Relaxed structures from a DFT study of the Ti vacancy on Si/Ti-terminated FeB-type TiSi(010)

They can include metastable forms and reference structures, such as a clean host or a free molecule. Learned potentials proposed many of the starting structures, and made any amorphous part.

A slab (Si48Ti47), relaxed in r2SCAN with the first 48 atoms held:
95
Lattice="9.9791 -6.5063 0 9.9791 6.5063 0 0 0 24" pbc="T T F"
Ti 10.619 -5.362 6.5
Si 9.257 -2.967 6.5
Si 14.246 -2.967 6.5
Ti 6.844 -2.109 6.5
Ti 11.834 -2.109 6.5
Si 3.217 0.286 6.5
Si 8.207 0.286 6.5
Si 13.196 0.286 6.5
Si 18.186 0.286 6.5
Ti 5.63 1.145 6.5
Ti 10.619 1.144 6.5
Ti 15.609 1.144 6.5
Si 9.257 3.539 6.5
Si 14.246 3.539 6.5
Ti 6.844 4.398 6.5
Ti 11.834 4.398 6.5
Ti 8.124 -4.398 8.316
Ti 13.114 -4.398 8.316
Si 5.712 -3.539 8.316
Si 10.701 -3.539 8.316
Ti 4.349 -1.145 8.316
Ti 9.339 -1.145 8.316
Ti 14.328 -1.144 8.316
Si 1.773 -0.286 8.316
Si 6.762 -0.286 8.316
Si 11.752 -0.286 8.316
Si 16.741 -0.286 8.316
Ti 8.124 2.109 8.316
Ti 13.114 2.109 8.316
Si 5.712 2.967 8.316
Si 10.701 2.967 8.316
Ti 9.339 5.362 8.316
Ti 10.619 -5.362 10.131
Si 9.257 -2.967 10.131
Si 14.246 -2.967 10.131
Ti 6.844 -2.109 10.131
Ti 11.834 -2.109 10.131
Si 3.217 0.286 10.131
Si 8.207 0.286 10.131
Si 13.196 0.286 10.131
Si 18.186 0.286 10.131
Ti 5.63 1.145 10.131
Ti 10.619 1.144 10.131
Ti 15.609 1.144 10.131
Si 9.257 3.539 10.131
Si 14.246 3.539 10.131
Ti 6.844 4.398 10.131
Ti 11.834 4.398 10.131
Ti 8.118 -4.402 11.941
Ti 13.114 -4.394 11.902
Si 5.706 -3.53 11.948
Ti 9.343 -1.15 11.944
Si 6.759 -0.288 11.945
Si 16.725 -0.28 11.935
Si 10.702 2.967 11.942
Ti 9.359 5.377 11.946
Si 10.711 -3.541 11.953
Ti 14.321 -1.181 11.974
Ti 4.334 -1.132 11.971
Si 1.812 -0.254 11.973
Si 11.748 -0.287 11.954
Ti 8.109 2.108 11.951
Ti 13.109 2.101 11.953
Si 5.68 2.983 11.961
Si 9.23 -2.968 13.731
Si 8.212 0.273 13.741
Si 18.15 0.284 13.731
Si 9.274 3.547 13.742
Si 14.25 3.545 13.745
Ti 6.858 4.423 13.746
Ti 10.572 -5.337 13.806
Ti 6.828 -2.088 13.803
Ti 11.805 -2.098 13.82
Si 13.183 0.26 13.753
Ti 5.691 1.153 13.769
Ti 10.611 1.165 13.811
Ti 15.583 1.16 13.801
Ti 11.855 4.403 13.758
Si 14.174 -3.16 13.877
Si 3.193 0.491 13.865
Ti 8.007 -4.373 15.406
Ti 14.399 -1.184 15.41
Ti 4.396 -1.099 15.401
Ti 9.418 -1.146 15.423
Ti 8.055 2.127 15.414
Ti 13.032 2.123 15.405
Ti 9.422 5.42 15.41
Si 10.457 -3.525 15.648
Si 5.519 -3.494 15.684
Si 1.923 -0.304 15.669
Si 11.912 -0.251 15.68
Si 16.891 -0.256 15.654
Si 6.931 -0.243 15.672
Si 10.543 3.044 15.669
Si 5.673 3.101 15.664

A slab (Si48Ti47), relaxed in r2SCAN with the first 48 atoms held:
95
Lattice="9.9791 -6.5063 0 9.9791 6.5063 0 0 0 24" pbc="T T F"
Ti 10.619 -5.362 6.5
Si 9.257 -2.967 6.5
Si 14.246 -2.967 6.5
Ti 6.844 -2.109 6.5
Ti 11.834 -2.109 6.5
Si 3.217 0.286 6.5
Si 8.207 0.286 6.5
Si 13.196 0.286 6.5
Si 18.186 0.286 6.5
Ti 5.63 1.145 6.5
Ti 10.619 1.144 6.5
Ti 15.609 1.144 6.5
Si 9.257 3.539 6.5
Si 14.246 3.539 6.5
Ti 6.844 4.398 6.5
Ti 11.834 4.398 6.5
Ti 8.124 -4.398 8.316
Ti 13.114 -4.398 8.316
Si 5.712 -3.539 8.316
Si 10.701 -3.539 8.316
Ti 4.349 -1.145 8.316
Ti 9.339 -1.145 8.316
Ti 14.328 -1.144 8.316
Si 1.773 -0.286 8.316
Si 6.762 -0.286 8.316
Si 11.752 -0.286 8.316
Si 16.741 -0.286 8.316
Ti 8.124 2.109 8.316
Ti 13.114 2.109 8.316
Si 5.712 2.967 8.316
Si 10.701 2.967 8.316
Ti 9.339 5.362 8.316
Ti 10.619 -5.362 10.131
Si 9.257 -2.967 10.131
Si 14.246 -2.967 10.131
Ti 6.844 -2.109 10.131
Ti 11.834 -2.109 10.131
Si 3.217 0.286 10.131
Si 8.207 0.286 10.131
Si 13.196 0.286 10.131
Si 18.186 0.286 10.131
Ti 5.63 1.145 10.131
Ti 10.619 1.144 10.131
Ti 15.609 1.144 10.131
Si 9.257 3.539 10.131
Si 14.246 3.539 10.131
Ti 6.844 4.398 10.131
Ti 11.834 4.398 10.131
Ti 8.122 -4.409 11.942
Ti 13.107 -4.391 11.906
Ti 14.321 -1.18 11.946
Si 6.772 -0.287 11.948
Si 16.728 -0.277 11.934
Si 10.714 2.957 11.931
Ti 9.362 5.375 11.932
Si 5.713 -3.524 11.954
Si 10.704 -3.547 11.955
Ti 4.337 -1.117 11.986
Ti 9.341 -1.145 11.953
Si 1.809 -0.252 11.978
Si 11.752 -0.294 11.952
Ti 8.107 2.112 11.95
Ti 13.118 2.09 11.967
Si 5.675 2.979 11.961
Si 9.225 -2.964 13.735
Si 18.16 0.258 13.741
Ti 5.666 1.138 13.735
Si 9.307 3.538 13.718
Si 14.259 3.543 13.748
Ti 6.845 4.426 13.723
Ti 11.868 4.395 13.736
Ti 10.561 -5.352 13.821
Si 14.223 -3.118 13.831
Ti 6.83 -2.06 13.825
Ti 11.807 -2.123 13.807
Si 13.198 0.221 13.76
Si 8.215 0.313 13.766
Ti 15.587 1.149 13.814
Ti 10.638 1.151 13.808
Si 3.162 0.499 13.9
Ti 8.022 -4.377 15.401
Ti 14.476 -1.224 15.405
Ti 4.384 -1.099 15.408
Ti 9.423 -1.133 15.428
Ti 13.047 2.102 15.403
Ti 8.12 2.222 15.47
Ti 9.277 5.324 15.485
Si 10.463 -3.514 15.647
Si 5.532 -3.472 15.683
Si 1.879 -0.375 15.683
Si 11.941 -0.29 15.684
Si 6.906 -0.138 15.684
Si 16.828 -0.148 15.708
Si 10.591 3.037 15.651
Si 6.74 4.153 16.348

A slab (Si48Ti47), relaxed in r2SCAN with the first 48 atoms held:
95
Lattice="9.9791 -6.5063 0 9.9791 6.5063 0 0 0 24" pbc="T T F"
Ti 10.619 -5.362 6.5
Si 9.257 -2.967 6.5
Si 14.246 -2.967 6.5
Ti 6.844 -2.109 6.5
Ti 11.834 -2.109 6.5
Si 3.217 0.286 6.5
Si 8.207 0.286 6.5
Si 13.196 0.286 6.5
Si 18.186 0.286 6.5
Ti 5.63 1.145 6.5
Ti 10.619 1.144 6.5
Ti 15.609 1.144 6.5
Si 9.257 3.539 6.5
Si 14.246 3.539 6.5
Ti 6.844 4.398 6.5
Ti 11.834 4.398 6.5
Ti 8.124 -4.398 8.316
Ti 13.114 -4.398 8.316
Si 5.712 -3.539 8.316
Si 10.701 -3.539 8.316
Ti 4.349 -1.145 8.316
Ti 9.339 -1.145 8.316
Ti 14.328 -1.144 8.316
Si 1.773 -0.286 8.316
Si 6.762 -0.286 8.316
Si 11.752 -0.286 8.316
Si 16.741 -0.286 8.316
Ti 8.124 2.109 8.316
Ti 13.114 2.109 8.316
Si 5.712 2.967 8.316
Si 10.701 2.967 8.316
Ti 9.339 5.362 8.316
Ti 10.619 -5.362 10.131
Si 9.257 -2.967 10.131
Si 14.246 -2.967 10.131
Ti 6.844 -2.109 10.131
Ti 11.834 -2.109 10.131
Si 3.217 0.286 10.131
Si 8.207 0.286 10.131
Si 13.196 0.286 10.131
Si 18.186 0.286 10.131
Ti 5.63 1.145 10.131
Ti 10.619 1.144 10.131
Ti 15.609 1.144 10.131
Si 9.257 3.539 10.131
Si 14.246 3.539 10.131
Ti 6.844 4.398 10.131
Ti 11.834 4.398 10.131
Ti 8.126 -4.407 11.946
Ti 13.119 -4.414 11.92
Si 5.72 -3.541 11.933
Ti 9.345 -1.147 11.949
Si 6.756 -0.284 11.95
Si 16.729 -0.286 11.931
Ti 13.1 2.107 11.938
Si 10.685 2.962 11.941
Ti 9.364 5.379 11.934
Si 10.717 -3.528 11.953
Ti 14.318 -1.172 11.986
Ti 4.341 -1.134 11.954
Si 1.82 -0.257 11.974
Si 11.759 -0.274 11.965
Ti 8.105 2.111 11.96
Si 5.672 2.979 11.965
Ti 10.559 -5.32 13.728
Si 9.232 -2.97 13.734
Si 18.163 0.25 13.73
Si 14.282 3.513 13.708
Si 9.26 3.572 13.75
Ti 6.834 4.418 13.736
Ti 11.853 4.386 13.713
Ti 6.83 -2.095 13.794
Ti 11.802 -2.067 13.833
Si 8.194 0.265 13.759
Si 13.187 0.318 13.789
Ti 5.66 1.142 13.786
Ti 15.619 1.145 13.782
Ti 10.602 1.174 13.815
Si 14.161 -3.144 13.874
Si 3.162 0.395 13.873
Ti 8.027 -4.407 15.403
Ti 4.313 -1.217 15.431
Ti 9.408 -1.16 15.436
Ti 14.404 -1.166 15.417
Ti 8.008 2.137 15.407
Ti 9.519 5.448 15.422
Ti 13.004 2.264 15.475
Si 10.474 -3.561 15.633
Si 5.551 -3.508 15.657
Si 6.903 -0.274 15.683
Si 16.923 -0.295 15.657
Si 11.914 -0.197 15.705
Si 10.488 2.92 15.738
Si 5.639 3.106 15.667
Si 11.894 4.643 16.342

A slab (Si48Ti47), relaxed in r2SCAN with the first 48 atoms held:
95
Lattice="9.9791 -6.5063 0 9.9791 6.5063 0 0 0 24" pbc="T T F"
Ti 10.619 -5.362 6.5
Si 9.257 -2.967 6.5
Si 14.246 -2.967 6.5
Ti 6.844 -2.109 6.5
Ti 11.834 -2.109 6.5
Si 3.217 0.286 6.5
Si 8.207 0.286 6.5
Si 13.196 0.286 6.5
Si 18.186 0.286 6.5
Ti 5.63 1.145 6.5
Ti 10.619 1.144 6.5
Ti 15.609 1.144 6.5
Si 9.257 3.539 6.5
Si 14.246 3.539 6.5
Ti 6.844 4.398 6.5
Ti 11.834 4.398 6.5
Ti 8.124 -4.398 8.316
Ti 13.114 -4.398 8.316
Si 5.712 -3.539 8.316
Si 10.701 -3.539 8.316
Ti 4.349 -1.145 8.316
Ti 9.339 -1.145 8.316
Ti 14.328 -1.144 8.316
Si 1.773 -0.286 8.316
Si 6.762 -0.286 8.316
Si 11.752 -0.286 8.316
Si 16.741 -0.286 8.316
Ti 8.124 2.109 8.316
Ti 13.114 2.109 8.316
Si 5.712 2.967 8.316
Si 10.701 2.967 8.316
Ti 9.339 5.362 8.316
Ti 10.619 -5.362 10.131
Si 9.257 -2.967 10.131
Si 14.246 -2.967 10.131
Ti 6.844 -2.109 10.131
Ti 11.834 -2.109 10.131
Si 3.217 0.286 10.131
Si 8.207 0.286 10.131
Si 13.196 0.286 10.131
Si 18.186 0.286 10.131
Ti 5.63 1.145 10.131
Ti 10.619 1.144 10.131
Ti 15.609 1.144 10.131
Si 9.257 3.539 10.131
Si 14.246 3.539 10.131
Ti 6.844 4.398 10.131
Ti 11.834 4.398 10.131
Si 5.743 -3.536 11.919
Si 10.713 -3.51 11.936
Ti 13.098 2.114 11.94
Si 5.717 2.952 11.945
Ti 9.353 5.36 11.901
Ti 8.146 -4.434 11.976
Ti 13.113 -4.423 11.954
Ti 4.342 -1.136 11.962
Ti 9.338 -1.144 11.953
Ti 14.341 -1.139 11.953
Si 1.779 -0.284 11.967
Si 6.76 -0.272 11.955
Si 11.754 -0.275 11.961
Si 16.779 -0.283 11.952
Ti 8.141 2.115 11.97
Si 10.661 2.971 11.963
Ti 10.61 -5.295 13.716
Si 9.278 -2.979 13.745
Si 14.248 -2.974 13.719
Ti 15.626 1.151 13.719
Si 14.326 3.504 13.705
Ti 11.893 4.345 13.72
Ti 6.878 -2.098 13.785
Ti 11.851 -2.096 13.821
Si 8.2 0.288 13.765
Si 13.194 0.314 13.765
Ti 5.604 1.14 13.832
Ti 10.608 1.181 13.821
Si 9.275 3.723 13.833
Ti 6.787 4.396 13.763
Si 18.263 0.085 13.863
Si 3.133 0.248 13.861
Ti 8.06 -4.439 15.386
Ti 13.024 -4.316 15.395
Ti 9.426 -1.148 15.422
Ti 14.413 -1.132 15.408
Ti 8.027 2.17 15.405
Ti 4.381 -1.244 15.461
Ti 13.079 2.196 15.452
Si 5.611 -3.545 15.629
Si 10.533 -3.566 15.676
Si 6.938 -0.27 15.693
Si 11.923 -0.203 15.691
Si 16.801 -0.164 15.657
Si 5.528 3.013 15.673
Si 10.519 2.998 15.739
Si 12.167 4.46 16.357
